Relaxed structures: amorphous Ta52Ti21Ge20Nb7 oxide

A learned potential made each cell by melting and quenching, and DFT then relaxed it at 0 K.

A cell of the glass, with its volume free (Ge6Nb2O69Ta16Ti6), relaxed in r2SCAN+rVV10:
99
Lattice="11.0868 0 0 0 11.0868 0 0 0 11.0868" pbc="T T T"
O 8.593 2.92 0.082
Ta 1.259 4.691 0.21
O 8.263 5.751 0.466
O 9.089 10.927 0.509
O 10.003 8.289 0.595
O 1.517 2.938 0.769
O 2.814 8.567 0.826
O 2.938 0.59 0.871
O 5.604 0.712 0.856
Ta 7.306 10.821 1.081
Ti 1.234 1.166 1.243
Ta 9.78 6.564 1.382
O 10.385 4.502 1.532
O 4.484 5.213 1.475
O 0.695 10.312 1.47
O 1.983 5.73 1.61
Ta 9.323 2.89 1.849
Ta 3.783 7.053 1.801
O 10.669 1.733 2.134
Ta 4.303 0.872 2.18
O 7.8 1.465 2.202
O 7.193 9.621 2.431
Ti 2.034 9.556 2.568
O 4.542 2.672 2.669
O 11.085 6.81 2.738
O 5.124 7.988 2.67
O 8.468 6.903 2.75
O 3.802 10.196 2.942
O 2.069 1.321 3.044
O 2.283 7.826 3.009
O 6.302 5.175 3.362
O 5.825 0.369 3.514
Ta 4.509 4.396 3.472
O 8.609 3.327 3.607
Ta 1.476 5.986 3.725
O 3.573 6.066 3.661
Ti 5.619 9.51 3.679
O 2.337 4.023 3.782
O 1.144 9.795 4.126
Nb 7.574 1.547 4.211
O 0.035 4.798 4.238
Ta 7.368 6.447 4.207
Ge 1.611 2.456 4.318
O 8.89 0.392 4.489
O 6.858 8.246 4.688
O 11.046 2.382 5.022
O 4.898 4.005 5.224
O 8.702 5.599 5.198
Ta 9.807 4.056 5.327
O 4.875 9.358 5.385
O 1.584 6.683 5.46
O 2.667 1.945 5.595
O 6.441 1.264 5.721
Ge 0.763 9.543 5.773
O 8.637 2.514 5.89
O 6.296 6.168 5.988
O 10.383 8.625 6.097
O 0.393 0.077 6.326
Nb 9.819 0.954 6.36
Ta 5.712 8.05 6.479
O 4.105 6.865 6.645
O 1.927 8.925 6.908
O 8.783 10.665 6.94
O 10.384 4.446 7.043
Ti 5.198 4.841 6.989
Ge 2.998 2.533 7.193
O 7.556 8.197 7.204
Ta 2.344 7.114 7.287
Ti 6.039 1.663 7.442
O 3.435 4.212 7.364
O 6.219 3.481 7.595
Ta 9.225 8.818 7.598
O 4.296 1.47 7.654
O 10.008 1.723 8.08
O 1.15 5.905 8.089
O 5.354 8.926 8.112
O 1.736 2.041 8.293
O 9.826 7.167 8.369
O 6.486 0.423 8.72
Ta 10.463 5.453 8.734
O 5.243 5.753 8.69
O 8.676 4.745 9.037
O 2.911 7.669 9.045
Ti 0.253 2.044 9.234
O 9.672 9.706 9.225
Ge 5.631 10.12 9.374
O 0.173 3.805 9.731
O 3.969 10.285 9.921
O 1.144 9.475 9.976
Ge 2.81 9 10.177
O 2.876 4.827 10.292
Ta 4.704 5.401 10.432
Ge 7.865 4.396 10.523
O 0.255 0.84 10.621
O 6.146 4.15 10.646
O 10.997 6.039 10.672
O 6.696 9.704 10.709
Ta 10.6 9.919 10.893
O 4.685 7.152 11.075

A cell of the glass, with its volume free (Ge6Nb2O71Ta16Ti7), relaxed in r2SCAN+rVV10:
102
Lattice="11.2235 0 0 0 11.2235 0 0 0 11.2235" pbc="T T T"
O 0.451 4.24 0.336
O 4.296 5.197 0.252
Ge 1.854 8.972 0.27
Ta 5.451 9.015 0.364
Ti 6.762 2.336 0.548
O 2.133 10.742 0.504
O 3.41 8.278 0.792
O 3.001 1.778 1.03
O 6.874 5.793 1.038
O 9.952 11.043 1.002
O 0.241 1.865 1.179
Ta 3.143 6.238 1.284
O 9.167 8.417 1.259
Ta 8.376 10.152 1.384
O 7.693 0.945 1.454
Ta 9.585 1.789 1.532
Ge 1.582 0.873 1.571
O 0.917 8.309 1.566
O 4.93 10.834 1.559
O 5.63 2.911 1.773
O 9.598 3.66 1.846
O 6.173 8.38 1.993
Ti 11.196 4.586 2.133
Ge 10.553 7.871 2.132
O 1.855 5.302 2.218
O 10.463 6.18 2.454
Ta 6.334 6.457 2.639
O 4.393 6.602 2.66
O 1.322 0.414 3.201
O 8.338 10.334 3.233
O 9.296 1.602 3.431
Ge 5 11.141 3.364
O 6.073 4.769 3.525
O 6.363 1.328 3.64
O 3.954 1.378 3.714
Ta 5.187 3.08 3.706
O 10.652 8.732 3.67
O 0.265 3.684 3.815
O 7.802 6.924 3.773
O 3.482 3.909 3.915
O 3.595 10.196 3.957
Ti 7.839 0.507 4.388
O 6.163 10.338 4.52
Ta 2.447 0.288 4.776
Ti 1.874 3.754 4.761
O 8.744 4.536 4.83
Ti 9.695 2.982 4.988
O 1.993 7.647 4.994
O 1.979 2.137 5.345
Ta 0.233 8.51 5.335
O 5.755 3.018 5.529
O 10.508 6.729 5.52
O 1.485 10.086 5.535
Ta 8.143 6.281 5.557
O 10.804 1.08 5.734
O 8.429 1.848 5.714
O 4.794 8.53 6.037
Ti 6.483 9.468 6.143
O 8.072 10.724 6.053
O 1.459 5.028 6.221
O 6.445 5.65 6.163
O 7.596 8.048 6.202
O 3.652 0.401 6.439
O 10.552 3.686 6.465
Ta 3.032 8.131 6.512
O 10.305 9.562 6.492
Ge 10.836 5.404 6.741
Ta 9.662 0.359 6.891
O 3.796 3.885 6.878
Ta 5.73 4.171 7.049
O 1.038 8.18 7.241
O 9.027 5.815 7.254
O 3.314 6.582 7.501
Ge 2.643 4.953 7.592
O 5.895 10.402 7.711
O 7.1 3.312 7.962
O 3.048 9.462 7.969
Nb 4.137 10.941 8.058
O 9.14 1.626 8.281
O 0.047 6.109 8.31
Ta 11.123 9.165 8.445
O 10.842 10.997 8.423
O 5.211 5.04 8.774
O 9.522 8.324 8.828
O 1.93 4.402 9.047
Ti 9.308 6.481 9.143
O 3.486 1.048 9.321
Ta 8.51 3.066 9.279
O 9.775 4.359 9.352
O 7.606 6.221 9.601
O 0.997 8.991 9.987
Nb 0.648 5.394 10.174
O 4.376 10.124 10.314
Ta 5.988 5.566 10.415
O 6.937 3.783 10.52
O 5.53 7.481 10.542
O 10.378 6.531 10.627
O 5.715 1.366 10.696
O 1.913 6.541 10.921
O 8.756 2.209 10.979
Ta 4.036 0.646 11.105
O 7.081 9.888 11.176

A cell of the glass, with its volume free (Ge6Nb2O69Ta16Ti6), relaxed in r2SCAN+rVV10:
99
Lattice="11.2097 0 0 0 11.2097 0 0 0 11.2097" pbc="T T T"
O 9.229 7.659 0.005
O 8.803 1.027 0.104
Ti 1.431 10.06 0.296
O 0.691 7.82 0.471
Ta 4.746 9.069 0.539
O 1.323 4.784 0.731
Ti 3.272 3.713 0.767
O 5.092 3.636 0.935
Ti 1.937 6.537 1.031
O 5.228 7.383 0.984
O 6.153 10.121 1.072
O 10.476 3.05 1.239
O 9.666 5.416 1.176
O 3.646 5.548 1.18
O 3.035 9.54 1.152
O 11.109 10.553 1.157
Ta 5.601 5.438 1.333
Ta 8.014 10.848 1.282
Ta 9.063 7.282 1.916
O 6.952 0.996 2.032
O 2.7 2.523 1.978
O 8.55 9.093 2.034
O 7.335 6.353 2.138
Ge 9.509 4.026 2.311
O 7.934 3.393 2.593
O 2.102 7.247 2.698
O 9.258 0.314 2.803
Ge 10.977 11.075 2.836
O 10.624 7.172 3.065
O 5.46 5.027 3.216
O 4.216 0.634 3.388
O 0.861 1.118 3.395
Ta 2.705 1.676 3.672
Ta 7.53 1.787 3.665
O 0.509 9.696 3.657
O 5.328 7.662 3.794
O 10.003 4.604 3.902
Nb 6.681 6.406 4.15
O 8.533 7.03 4.126
Ta 1.16 7.965 4.166
O 5.971 2.472 4.447
O 6.958 0.113 4.561
O 3.337 3.202 4.579
O 9.06 2.101 4.8
Ta 10.147 6.178 4.929
O 0.797 6.158 4.955
Nb 5.177 0.215 5.122
Ta 4.973 4.141 5.185
O 6.864 4.86 5.218
O 2.667 8.286 5.182
O 2.913 0.56 5.449
O 4.894 9.695 5.39
O 4.287 5.867 5.481
Ti 4.439 7.815 5.466
O 10.75 8.131 5.564
O 6.487 7.324 5.933
O 0.575 1.664 6.199
O 9.717 11.106 6.231
Ta 9.947 1.798 6.435
Ge 1.75 0.431 6.733
O 10.241 3.817 6.714
O 9.08 6.093 6.713
O 8.508 8.757 6.75
O 5.389 0.936 6.859
O 5.145 3.494 6.916
Ta 10.265 9.423 6.941
O 0.897 10.139 6.949
O 7.818 2.833 7.165
Ge 7.666 7.267 7.202
O 4.521 8.004 7.333
Ge 6.177 2.222 7.787
Ta 8.815 4.336 7.796
O 7.158 5.427 8.041
O 2.381 1.038 8.231
O 2.038 7.373 8.204
O 9.751 1.585 8.381
O 10.434 8.009 8.562
O 7.029 0.871 8.787
O 9.586 10.195 8.76
Ta 3.82 7.437 8.912
O 7.462 7.765 8.904
O 4.565 5.725 9.071
O 6.056 3.14 9.326
Ge 6.062 4.874 9.359
Ta 8.659 0.506 9.511
O 9.317 4.191 9.583
Ta 0.806 7.589 9.657
Ti 8.852 8.572 9.715
Ti 1.991 1.796 9.822
O 1.118 9.517 9.832
O 0.132 5.823 9.927
O 4.583 8.948 9.885
O 0.466 2.833 9.992
O 3.163 3.064 10.286
O 2.687 7.127 10.574
O 8.063 10.019 10.629
Ta 10.863 4.228 10.907
O 6.651 5.411 10.899
O 2.013 0.535 11.077

A cell of the glass, with its volume free (Ge6Nb3O69Ta15Ti6), relaxed in r2SCAN+rVV10:
99
Lattice="11.3093 0 0 0 11.3093 0 0 0 11.3093" pbc="T T T"
O 2.662 0.975 0.033
O 9.031 3.636 0.122
O 8.023 0.061 0.339
Ta 7.247 4.244 0.338
O 1.015 3.757 0.37
O 8.623 8.526 0.448
O 7.713 5.991 0.682
O 10.549 10.57 0.873
Ta 1.92 2.241 1.232
Ti 6.413 0.81 1.319
O 0.191 1.565 1.4
O 2.036 6.203 1.351
O 4.706 8.663 1.389
O 3.249 3.77 1.483
O 10.288 5.349 1.546
Nb 9.318 6.897 1.475
Ti 3.575 7.166 1.683
O 6.173 3.963 1.855
O 10.726 8.094 2.063
O 4.979 1.553 2.203
Ta 10.81 0.211 2.631
Ge 4.589 4.23 2.568
O 6.317 10.518 2.57
O 4.515 5.972 2.669
O 7.568 1.374 2.812
Ge 4.737 9.683 2.767
O 2.619 8.264 2.862
O 2.252 1.854 3.047
O 8.324 7.044 3.114
O 0.772 10.346 3.196
O 3.595 10.92 3.191
Ta 0.825 8.343 3.331
O 9.233 10.667 3.321
O 0.539 6.398 3.697
Nb 3.97 1.397 3.836
O 10.762 1.59 3.987
O 4.383 3.314 4.024
Nb 7.591 11.306 4.022
O 4.776 8.796 4.311
Ge 8.213 7.606 4.743
O 5.617 0.67 4.8
O 7.455 9.245 4.8
O 0.531 8.404 5.166
Ti 10.827 2.729 5.439
O 8.948 3.202 5.386
O 11.166 4.516 5.496
Ta 0.114 6.416 5.492
O 9.567 7.066 5.645
O 6.82 7 5.729
O 8.1 0.562 5.758
O 3.527 1.417 5.925
Ta 5.726 8.705 5.885
O 1.185 2.194 6.148
O 1.863 6.212 6.269
O 6.434 2.511 6.449
Ti 8.264 2.217 6.624
Ta 5.253 1.152 6.755
O 5.557 10.451 6.771
O 10.164 1.912 7.152
O 4.856 7.777 7.236
O 7.223 8.778 7.488
Ta 2.359 2.179 7.564
O 6.056 5.098 7.565
O 4.415 2.715 7.89
O 2.194 4.024 7.895
O 11.244 6.637 7.878
Ta 6.797 6.777 7.902
Ta 1.85 6.009 8.145
O 8.567 6.553 8.437
Ge 6.507 10.115 8.413
O 3.491 0.54 8.479
O 6.291 0.665 8.525
O 2.395 7.822 8.546
O 8.117 2.511 8.611
O 3.802 5.924 8.622
O 1.069 1.559 8.826
Ge 10.678 2.032 8.85
Ta 4.798 4.295 8.88
Ge 10.078 7.2 9.089
O 5.047 9.646 9.283
O 10.68 3.671 9.435
O 7.93 10.482 9.411
O 5.955 7.226 9.486
Ta 4.037 7.891 9.5
O 10.163 8.893 9.523
O 9.751 0.896 9.853
Ta 7.758 1.186 9.858
O 1.264 5.608 9.988
O 6.294 4.453 10.051
Ta 3.726 11.091 10.239
O 3.655 3.977 10.328
O 3.027 9.391 10.502
O 10.12 6.346 10.638
Ta 9.308 9.991 10.94
O 3.778 6.782 11.047
Ti 10.632 4.555 11.063
O 6.82 2.171 11.223
O 5.252 0.069 11.272
Ti 2.423 5.091 11.305

A cell of the glass, with its volume free (Ge6Nb2O71Ta16Ti7), relaxed in r2SCAN+rVV10:
102
Lattice="11.137 0 0 0 11.137 0 0 0 11.137" pbc="T T T"
Ge 2.204 5.531 0.115
O 7.542 10.323 0.051
Ta 1.189 0.619 0.241
O 2.922 1.489 0.502
O 5.111 2.687 0.494
O 6.462 5.134 0.586
O 6.332 8.053 0.701
O 0.171 2.381 0.927
Ta 9.765 7.976 1.47
O 0.248 8.853 1.627
Ti 6.524 6.566 1.66
O 7.076 1.355 1.874
O 2.008 5.431 1.866
Ti 7.303 10.658 1.947
O 8.354 6.551 2.044
O 1.029 0.313 2.134
O 10.674 6.315 2.137
Nb 4.013 2.416 2.164
O 8.463 3.666 2.242
O 3.025 9.302 2.221
O 8.819 9.437 2.248
O 5.861 9.876 2.489
O 2.272 2.795 2.628
O 4.389 0.863 3.028
O 9.837 1.477 2.988
Ta 0.477 2.129 3.056
O 4.772 3.844 3.053
O 11.106 4.052 3.094
Ta 9.33 5.078 3.104
O 5.733 6.234 3.209
Ta 1.289 9.51 3.17
Ta 8.044 2.076 3.328
Ti 4.188 10.094 3.326
Ta 1.106 5.805 3.47
O 1.413 7.647 3.719
O 7.9 0.06 3.813
O 10.79 9.938 4.064
Ti 5.925 4.673 4.243
Ge 9.062 9.936 4.328
O 2.422 10.573 4.319
O 6.779 2.991 4.383
O 7.935 5.495 4.424
O 8.483 8.273 4.413
O 10.441 5.945 4.566
O 0.93 1.562 4.727
O 4.544 9.015 4.745
O 9.305 3.313 4.808
O 2.162 4.941 4.775
O 3.457 2.333 5.415
Ta 8.921 6.865 5.597
O 4.834 4.815 5.673
Ti 2.377 0.881 5.848
Ge 3.257 4.033 5.839
O 8.929 10.435 6.039
O 10.317 7.863 6.34
O 2.165 8.181 6.275
Ge 3.723 9.053 6.292
O 7.291 7.17 6.579
Ta 9.463 3.297 6.665
O 3.474 10.748 6.675
O 0.565 10.383 6.773
O 10.336 1.675 6.92
O 9.297 5.314 6.956
O 1.728 1.819 7.27
O 7.856 2.678 7.286
Ti 10.023 11.04 7.265
O 4.832 8.187 7.357
Ta 0.675 8.56 7.416
O 2.631 4.208 7.472
Ta 6.356 7.413 8.174
O 10.399 3.839 8.509
O 0.032 6.91 8.535
O 10.221 9.485 8.55
O 8.712 0.322 8.737
Ta 2.322 2.773 8.759
O 1.95 8.836 8.764
Ta 9.771 5.794 8.881
O 5.513 5.912 8.933
O 8.133 6.65 8.969
O 3.17 1.019 9.119
Ti 7.665 2.057 9.055
O 6.78 8.98 9.21
O 6.145 1.135 9.267
O 4.157 3.209 9.395
O 6.936 3.653 9.527
O 0.774 1.846 9.74
Ta 9.162 10.099 10.047
O 1.508 4.217 10.237
O 4.314 8.376 10.219
Ta 4.573 1.308 10.327
Nb 5.436 4.546 10.26
Ge 2.601 8.599 10.345
O 9.017 2.329 10.382
Ta 10.613 3.241 10.493
O 10.044 5.07 10.69
Ge 5.815 9.288 10.706
O 9.432 8.245 10.818
O 1.732 7.186 10.931
O 1.98 10.125 10.988
O 10.459 10.979 10.978
O 3.904 5.343 11.106
O 4.946 10.764 11.132

A cell of the glass, with its volume free (Ge6Nb2O69Ta16Ti6), relaxed in r2SCAN+rVV10:
99
Lattice="10.9674 0 0 0 10.9674 0 0 0 10.9674" pbc="T T T"
O 8.961 7.939 0.015
Ta 0.786 1.766 0.051
Ti 2.239 5.72 0.125
O 6.078 8.377 0.126
Ge 7.351 7.208 0.186
O 4.152 4.756 0.255
O 3.671 9.504 0.667
O 6.54 0.3 0.89
Ge 4.893 3.283 0.879
Ta 10.119 9.249 1
O 0.5 10.841 1.081
O 6.505 3.762 1.305
O 1.942 6.985 1.35
Ta 8.336 4.321 1.452
O 7.639 6.166 1.539
O 8.832 10.471 1.524
O 0.645 2.522 1.766
O 2.1 4.677 1.838
O 8.636 2.372 1.939
Ta 7.697 0.869 2.311
O 4.009 2.903 2.388
Ge 3.756 9.108 2.35
O 2.519 1.049 2.568
O 9.77 4.665 2.676
O 10.5 8.652 2.662
Ge 1.275 10.782 2.7
O 4.164 7.478 2.849
Ta 1.996 3.109 3.011
Ta 2.702 6.23 3.012
O 6.126 1.737 3.124
O 2.178 9.348 3.08
O 4.739 10.371 3.061
Nb 4.448 1.184 3.615
O 0.033 0.05 3.865
O 1.357 6.867 4.01
O 8.162 0.399 4.125
O 3.067 4.71 4.162
O 0.731 3.65 4.282
Ge 9.919 4.463 4.443
O 8.484 8.347 4.455
O 2.929 2.188 4.618
O 8.192 5.193 4.625
Nb 9.956 9.504 4.606
O 5.78 6.812 5.039
O 9.432 2.855 5.085
Ti 7.601 6.8 5.081
O 4.99 0.736 5.364
O 10.528 5.764 5.51
O 0.221 8.556 5.528
Ta 8.393 1.502 5.786
Ti 2.744 3.564 5.871
Ta 1.105 6.794 5.983
O 6.88 2.498 6.063
O 3.062 7.127 6.083
O 9.547 10.685 6.068
O 4.365 3.612 6.485
Ti 4.824 7.25 6.526
O 5.113 9.062 6.498
O 1.69 4.997 6.68
O 7.728 7.01 6.883
O 7.265 10.774 6.963
Ta 5.281 10.854 7.025
O 3.279 0.104 7.295
O 1.971 2.657 7.445
Ti 5.891 3.341 7.507
O 5.702 5.528 7.521
O 9.021 1.641 7.688
O 0.691 7.322 7.773
O 7.747 4.081 8.001
Ta 9.036 10.519 8.051
O 5.607 1.542 8.157
Ge 7.587 5.843 8.182
O 0.108 10.741 8.232
O 10.477 3.883 8.349
O 9.404 8.718 8.3
Ta 1.332 4.083 8.441
O 4.819 7.488 8.523
Ta 1.954 10.678 8.535
O 2.918 5.223 8.908
O 9.175 6.158 8.918
Ti 8.978 3.019 9.138
O 2.694 9.101 9.143
O 5.268 10.252 9.138
O 5.355 3.815 9.223
Ta 10.515 7.4 9.272
Ta 4.697 5.589 9.354
O 7.962 10.737 9.55
O 6.758 6.144 9.818
O 7.478 2.255 9.939
O 2.134 0.79 10.033
Ta 6.267 0.851 10.056
O 0.729 5.967 10.064
Ta 4.409 8.698 10.057
O 10.172 1.779 10.161
O 1.55 3.38 10.281
O 0.263 8.754 10.455
O 3.748 6.935 10.609
O 9.046 4.196 10.754
O 4.791 1.855 10.859
